Relaxed surfaces of Na2ZnP2O7 (P21/c)

Miller indices refer to the conventional cell with roughly a = 7.5 Å, b = 7.0 Å, c = 14.2 Å, beta = 120.6°. A slab's termination, or an adsorbate's site, needn't be the most stable one. Unless it was free, the lattice is the bulk crystal's, which may come from another functional.

A (012) slab (24 Na, 84 O, 24 P and 12 Zn atoms), relaxed in r2SCAN with the first 48 atoms held:
144
Lattice="7.5869 0 0 -0.2462 18.2352 0 0 0 28.0902" pbc="T T F"
Na 2.951 13.397 11.943
O 5.287 2.745 12.207
Na 0.719 0.023 12.279
O 3 5.467 12.342
O 6.67 14.408 12.501
O 3.152 7.925 12.596
Zn 2.43 3.679 12.697
Zn 1.241 8.327 12.796
O 1.127 11.57 12.787
Na 6.368 12.253 12.927
O 5.152 6.456 13.017
O 0.518 3.835 13.118
P 3.547 6.587 13.222
O -0.005 6.859 13.2
Na 4.643 17.159 13.313
O 4.141 11.772 13.405
O 1.235 14.974 13.556
P 4.992 2.456 13.679
P 7.217 15.164 13.708
O 6.87 16.632 13.74
O 5.97 8.715 13.777
P 6.265 7.221 13.908
O 3.665 15.113 13.977
O 2.297 17.225 14.007
O 5.044 1.01 14.084
O 3.676 3.122 14.113
P 1.075 11.014 14.182
O 0.471 1.603 14.35
O 1.371 9.52 14.314
P 0.123 3.071 14.382
P 2.349 15.779 14.411
O 6.106 3.262 14.534
O 3.2 6.464 14.686
Na 2.698 1.076 14.777
O 7.346 11.376 14.89
P 3.794 11.648 14.868
O 6.823 14.4 14.973
O 2.189 11.779 15.074
Na 0.972 5.983 15.164
O 6.213 6.666 15.303
Zn 6.1 9.908 15.294
Zn 4.911 14.556 15.394
O 4.189 10.31 15.494
O 0.671 3.827 15.589
O 4.341 12.768 15.748
Na 6.622 18.213 15.811
O 2.053 15.49 15.883
Na 4.389 4.838 16.147
O 3.241 10.389 7.566
O 6.138 6.026 7.703
O 7.563 0.278 7.907
Na 2.013 17.746 7.91
O 3.04 12.849 8.073
Zn 2.938 8.695 8.237
Na 6.227 16.608 8.218
Na 5.149 3.849 8.314
Na 0.504 4.863 8.281
O 7.156 2.783 8.381
O 5.189 11.612 8.42
O 1.066 15.563 8.4
P 3.583 11.507 8.55
O 1.148 8.223 8.595
Zn 1.359 13.506 8.578
O 4.13 7.327 8.656
O 0.02 12.138 8.731
P 0.069 1.444 8.858
P 5.491 6.636 8.911
O 4.065 16.967 8.896
O 1.717 1.534 9.005
O 2.445 3.968 9.1
O 5.871 13.841 9.336
O 4.087 2.115 9.37
P 6.229 12.356 9.38
O 6.411 7.858 9.494
P 2.677 2.614 9.718
P 0.397 7.744 9.838
P 1.025 15.705 9.938
O 5.277 5.609 10.008
O 3.2 11.166 9.985
Na 2.97 5.883 10.163
O 0.699 6.306 10.179
O 7.137 1.119 10.28
P 3.704 16.843 10.347
O 7.293 16.307 10.402
O 2.061 16.848 10.41
O 1.402 14.348 10.505
Na 0.909 10.942 10.588
Zn 5.281 1.441 10.747
O 6.154 11.711 10.746
Zn 5.927 14.967 10.863
O 0.62 8.738 10.989
O 4.102 15.537 11.038
O 2.366 2.483 11.205
O 4.115 18.01 11.232
Na 6.763 5.042 11.635
Na 4.434 10.051 11.72
Na 2.907 8.184 16.371
Na 0.577 13.193 16.455
O 3.225 0.225 16.858
O 4.975 15.752 16.885
O 3.238 2.698 17.053
O 6.721 9.497 17.101
Zn 1.414 3.268 17.227
O 1.186 6.524 17.345
Zn 2.06 16.794 17.343
Na 6.432 7.293 17.502
O 5.939 3.887 17.586
P 3.637 1.392 17.743
O 5.28 1.387 17.681
O 0.048 1.929 17.688
O 0.203 17.116 17.81
O 6.642 11.929 17.911
Na 4.371 12.352 17.927
O 4.141 7.069 18.105
O 2.064 12.626 18.082
P 6.315 2.531 18.152
P 6.944 10.491 18.252
P 4.664 15.621 18.373
O 0.929 10.377 18.596
P 1.112 5.879 18.711
O 3.253 16.12 18.72
O 1.47 4.394 18.754
O 4.896 14.268 18.99
O 5.624 16.702 19.085
O 3.276 1.268 19.194
P 1.85 11.599 19.179
P 7.271 16.791 19.232
O 7.32 6.098 19.359
O 3.211 10.908 19.434
Zn 5.982 4.729 19.512
P 3.758 6.728 19.541
O 6.193 10.013 19.496
O 6.274 2.672 19.69
O 2.152 6.623 19.67
O 0.185 15.452 19.71
Na 6.837 13.372 19.809
Na 2.192 14.386 19.776
Na 1.113 1.627 19.873
Zn 4.403 9.54 19.853
O 4.301 5.386 20.017
Na 5.328 0.489 20.18
O -0.223 17.958 20.183
O 1.203 12.209 20.387
O 4.1 7.846 20.524

A (11-2) slab (24 Na, 84 O, 24 P and 12 Zn atoms), relaxed in r2SCAN with the first 54 atoms held:
144
Lattice="10.1749 0 0 -4.7013 13.1368 0 0 0 29.0916" pbc="T T F"
O 4.208 12.224 11.879
Na -0.195 5.124 12.101
O 5.396 6.029 12.102
O 7.057 1.5 12.298
Na 2.474 2.406 12.299
O 3.545 8.442 12.521
Na 1.879 11.968 12.789
O -2.816 12.92 12.906
O 7.261 4.604 13.032
O 0.13 2.717 13.076
Na -0.187 9.345 13.133
Na 3.358 5.521 13.183
O -0.762 11.498 13.213
P 6.242 5.7 13.344
Zn 5.523 12.357 13.331
O 7.09 7.058 13.576
Zn 7.079 2.819 13.757
P 2.897 8.534 13.903
O 5.511 10.502 13.88
P -1.698 12.477 13.864
O 3.816 0.714 14.135
O -0.678 6.552 14.111
O 1.925 9.678 14.054
O 2.326 7.164 14.256
O 9.606 0.661 14.421
P -0.324 2.167 14.406
O 2.552 3.944 14.537
O 5.384 5.468 14.555
P -1.915 7.245 14.685
O -1.67 8.75 14.671
O 5.61 2.248 14.835
O 8.614 2.86 14.98
O 4.12 8.698 14.957
O 1.31 12.87 15.037
P 5.039 0.878 15.189
P 4.932 10.072 15.227
O -2.276 12.047 15.212
Zn 0.857 6.592 15.334
O 0.846 2.354 15.515
P 1.694 3.712 15.748
Zn -2.288 10.191 15.76
Na 4.578 3.891 15.909
O 3.997 11.05 15.879
Na 8.123 0.067 15.959
O -2.369 6.694 16.016
O 0.675 4.808 16.06
O 6.05 9.629 16.186
Na 1.355 10.58 16.303
O 4.391 0.97 16.571
Na 5.462 7.006 16.792
O 0.879 7.912 16.794
O 2.54 3.383 16.99
Na 8.131 4.288 16.991
O -0.973 10.324 17.213
O 1.467 2.591 7.905
O -0.64 4.027 7.86
O 7.309 7.227 7.901
O 2.042 11.019 7.947
Na 7.473 3.68 8.216
Na 7 0.245 8.263
O 4.818 0.783 8.385
Na 4.44 7.233 8.36
O 4.131 9.54 8.365
P 0.578 3.642 8.608
Na 6.471 9.487 8.704
O 1.445 4.997 8.812
P 3.104 10.46 8.917
Zn 0.463 10.471 8.955
O -0.51 8.9 9.152
P 7.148 6.789 9.319
Zn 1.468 1.388 9.376
O 3.882 4.85 9.386
O 3.812 11.841 9.406
O 6.863 5.288 9.511
P 4.295 0.243 9.662
O 2.635 6.951 9.672
O -0.628 11.856 9.669
O 7.172 2.004 9.836
P 2.552 5.427 9.872
O 0.376 3.087 10.045
O 6.104 7.651 10.008
O 0.116 0.214 10.118
O 2.294 9.978 10.146
O -1.612 6.918 10.176
O 3.054 0.887 10.292
P -0.879 8.297 10.512
O 5.887 10.86 10.526
P 4.954 12.038 10.542
Zn 5.373 4.763 10.608
O 5.446 0.425 10.819
P 6.256 1.818 11.027
Zn 2.269 8.21 11.03
Na 9.135 1.884 11.228
Na -2.156 11.376 11.236
O 5.234 2.918 11.262
O 2.172 5.028 11.284
O -1.8 9.173 11.325
O 0.351 7.91 11.357
Na 5.95 8.729 11.963
Na 1.986 0.683 17.128
O 7.584 1.502 17.734
O 9.736 0.239 17.766
O 5.764 4.384 17.807
O 2.702 6.494 17.83
Na -1.199 7.527 17.864
Na 5.391 11.172 17.855
Zn 5.667 1.202 18.062
P 1.68 7.594 18.065
O 2.49 8.987 18.273
Zn 2.563 4.649 18.484
P -1.72 10.51 18.549
P 8.815 1.115 18.58
O -2.653 11.688 18.566
O 4.882 8.525 18.8
O -0.627 2.494 18.915
O 0.941 12.57 18.946
O 7.56 6.325 19.047
O -2.355 9.198 18.974
O 1.831 1.761 19.084
P 5.383 3.985 19.219
O 0.764 7.408 19.256
O 5.301 2.461 19.419
P 3.641 9.168 19.429
O 3.862 10.692 19.423
O 1.073 4.124 19.581
O 4.054 4.562 19.706
Zn 6.468 8.023 19.716
O -0.578 10.707 19.686
P 0.788 2.623 19.772
O 8.446 0.512 19.94
Zn 2.772 12.077 20.137
P 0.131 12.089 20.175
O 6.491 4.415 20.279
Na -3.237 13.062 20.388
P 7.358 5.77 20.484
Na 3.496 2.179 20.731
O 3.118 8.629 20.706
O -0.896 13.009 20.727
Na 0.936 9.166 20.828
Na 0.463 5.732 20.876
O 1.193 11.53 21.144
O 0.627 2.185 21.191
O -1.599 5.385 21.232
O 6.469 6.821 21.187

A (10-2) slab (16 Na, 56 O, 16 P and 8 Zn atoms), relaxed in r2SCAN with the first 36 atoms held:
96
Lattice="6.78 0 0 0 14.2315 0 0 0 27.2865" pbc="T T F"
O 6.66 3.987 11.431
O 3.51 11.103 11.431
O 1.114 6.93 11.597
O 2.276 14.046 11.597
Na 3.079 5.677 11.984
Na 0.311 12.793 11.984
Zn 6.532 5.704 12.313
O 4.966 6.796 12.306
Zn 3.638 12.82 12.313
O 5.204 13.912 12.306
Na 2.192 2.461 12.358
Na 1.198 9.577 12.358
P 5.449 1.165 12.56
P 4.721 8.281 12.56
O 0.082 1.329 13.12
O 3.308 8.445 13.12
O 4.378 1.847 13.377
O 5.792 8.963 13.377
O 2.402 4.557 13.91
O 0.988 11.673 13.91
O 6.698 5.076 14.166
O 3.472 12.191 14.166
P 1.331 5.24 14.726
P 2.059 12.356 14.726
Na 4.588 3.944 14.929
Na 5.582 11.059 14.929
Zn 0.248 0.701 14.973
O 1.576 6.724 14.981
Zn 3.142 7.816 14.973
O 1.814 13.84 14.981
Na 3.701 0.728 15.303
Na 6.469 7.843 15.303
O 4.504 6.591 15.689
O 5.666 13.706 15.689
O 0.12 2.418 15.855
O 3.27 9.534 15.855
O 0.855 1.456 7.506
O 3.437 1.718 7.533
O 2.535 8.572 7.506
O 6.733 8.834 7.533
Na 5.516 1.336 8.111
P 2.099 1.991 8.118
Na 4.654 8.451 8.111
P 1.291 9.107 8.118
O 1.993 3.521 8.445
O 1.397 10.637 8.445
Na 3.784 4.749 8.735
Na 6.386 11.864 8.735
Zn 0.52 4.436 9.024
Zn 2.87 11.552 9.024
O 5.626 3.442 9.23
O 4.544 10.558 9.23
O 0.156 6.25 9.349
O 3.234 13.366 9.349
O 2.143 1.393 9.706
O 2.665 6.366 9.72
O 1.247 8.508 9.706
O 0.725 13.482 9.72
P 1.329 6.966 10.065
P 2.061 14.082 10.065
P 5.418 3.361 10.758
P 4.752 10.477 10.758
O 5.485 1.793 11.068
O 4.685 8.908 11.068
O 4.092 3.902 11.178
O 6.078 11.017 11.178
O 2.688 2.503 16.108
O 0.702 9.619 16.108
O 1.295 4.612 16.218
O 2.095 11.728 16.218
P 1.362 3.043 16.528
P 2.028 10.159 16.528
P 4.719 6.554 17.221
P 5.451 13.67 17.221
O 4.115 0.038 17.566
O 4.637 5.012 17.58
O 6.055 7.154 17.566
O 5.533 12.128 17.58
O 6.624 0.155 17.938
O 3.546 7.271 17.938
O 1.154 2.962 18.056
O 2.236 10.078 18.056
Zn 6.26 1.969 18.262
Zn 3.91 9.084 18.262
Na 2.996 1.656 18.552
Na 0.394 8.772 18.552
O 4.787 2.884 18.842
O 5.383 10 18.842
P 4.681 4.414 19.168
Na 1.264 5.069 19.176
P 5.489 11.529 19.168
Na 2.126 12.185 19.176
O 3.343 4.687 19.753
O 5.925 4.949 19.781
O 0.047 11.803 19.753
O 4.245 12.065 19.781

A (11-1) slab (24 Na, 84 O, 24 P and 12 Zn atoms), relaxed in r2SCAN with the first 70 atoms held:
144
Lattice="10.1749 0 0 -0.1836 12.1933 0 0 0 30.7232" pbc="T T F"
O 1.187 2.346 11.76
P 0.371 10.78 11.809
P 1.758 3.746 11.961
Na 3.255 10.882 12.026
P 7.121 2.255 12.187
Na 0.74 7.345 12.255
Zn 9.893 1.404 12.535
O 0.786 4.745 12.541
O 8.273 6.748 12.465
O 9.527 11.671 12.518
O 4.372 5.572 12.697
O 6.22 8.179 12.728
O 7.366 3.651 12.753
O 1.217 9.998 12.828
Zn 4.383 7.495 12.905
O 2.981 3.492 12.997
O 6.667 1.236 13.203
Na 6.808 10.833 13.178
P 7.338 7.401 13.443
P 3.793 4.657 13.776
Na 4.323 1.224 14.04
O 4.464 10.821 14.015
O 8.15 8.565 14.221
Zn 6.747 4.562 14.313
O 9.914 2.06 14.39
O 4.911 3.879 14.49
O 6.759 6.485 14.521
O 3.765 8.406 14.465
O 1.604 0.386 14.7
O 0.17 7.313 14.677
Zn 1.238 10.653 14.683
O 2.858 5.309 14.753
Na 0.216 4.712 14.964
P 4.01 9.802 15.031
Na 7.876 1.175 15.192
P 9.373 8.311 15.257
P 0.584 1.278 15.409
O 9.944 9.711 15.458
O 8.062 4.126 15.705
Na 2.283 7.265 15.656
O 2.774 10.221 15.827
O 6.886 11.391 15.835
O 1.433 2.442 16.147
O 5.18 9.547 16.126
O 9.901 0.598 16.438
O 3.839 1.769 16.446
Na 4.33 4.724 16.618
O 8.726 7.864 16.568
O 6.844 2.278 16.815
P 6.029 10.712 16.864
P 7.415 3.678 17.016
Na 8.912 10.814 17.081
P 2.603 2.187 17.242
Na 6.397 7.277 17.31
O 3.755 6.68 17.52
Zn 5.375 1.336 17.59
O 6.443 4.677 17.596
O 5.009 11.603 17.573
O 2.848 3.583 17.808
O 10.029 5.504 17.752
O 1.702 8.111 17.783
O 6.874 9.93 17.883
Zn 10.041 7.427 17.96
O 8.638 3.424 18.052
Na 2.29 10.765 18.233
O 2.149 1.168 18.258
P 2.82 7.333 18.498
P 9.45 4.589 18.831
Na 9.98 1.156 19.095
O -0.054 10.753 19.07
O 8.788 5.648 7.565
O 0.566 8.176 7.776
O 7.507 3.457 8.09
O 2.12 6.102 8.111
Zn 9.011 7.329 8.307
P 8.343 4.591 8.625
P 1.468 7.341 8.689
Na 0.982 10.32 8.684
Na 8.294 1.516 9.031
O 2.554 8.449 9.098
O 8.965 11.059 9.056
Na 5.459 4.315 9.215
O 4.267 2.241 9.318
O 9.665 3.977 9.265
Zn 1.154 4.861 9.324
O 8.138 8.652 9.337
O 6.221 0.592 9.401
O 7.584 5.351 9.731
O 4.839 7.443 9.694
O 0.649 6.899 9.922
O 4.214 9.925 9.999
P 8.471 9.997 9.986
Zn 5.702 11.023 10.018
P 3.823 8.434 10.119
Na 2.357 1.314 10.184
P 5.164 1.416 10.177
O 2.382 4.187 10.639
Na 6.845 7.228 10.605
O 1.253 11.462 10.784
O 7.283 10.394 10.875
O 9.684 9.643 11.034
O 4.452 0.463 11.138
O 5.978 2.496 11.073
O 8.362 1.832 11.398
Na 8.889 4.793 11.506
O 3.211 8.221 11.508
Zn 2.27 4.56 19.339
O 3.709 8.452 19.29
O 5.393 1.916 19.448
O 5.966 7.206 19.547
O 9.244 8.344 19.489
O 0.427 3.846 19.558
O 2.129 6.493 19.564
O 7.176 0.128 19.792
O 8.508 5.233 19.8
Zn 6.757 10.413 19.805
Na 6.257 4.285 20.044
P 9.685 9.694 20.046
Na 3.313 1.106 20.337
O 3.941 4.634 20.335
P 4.922 7.993 20.262
P 6.207 1.105 20.481
Na 7.821 7.013 20.823
O 5.459 9.312 20.826
O 2.346 11.287 20.786
O 8.502 10.2 20.938
O 0.715 9.334 21.03
O 7.119 2.246 21.149
O 9.563 1.468 21.232
O 4.196 7.147 21.348
O 5.287 0.452 21.463
P 4.079 5.39 21.677
P 1.646 10.476 21.845
Na 0.53 3.895 21.993
Na 2.034 7.507 22.016
P 8.414 1.986 22.143
Zn 9.095 11.786 22.098
O 5.41 5.136 22.273
O 2.758 5.38 22.409
Na 4.48 10.745 22.363
O 2.556 9.608 22.664
O 0.622 11.24 22.675
O 8.717 3.288 22.781
O 8.026 0.761 22.993
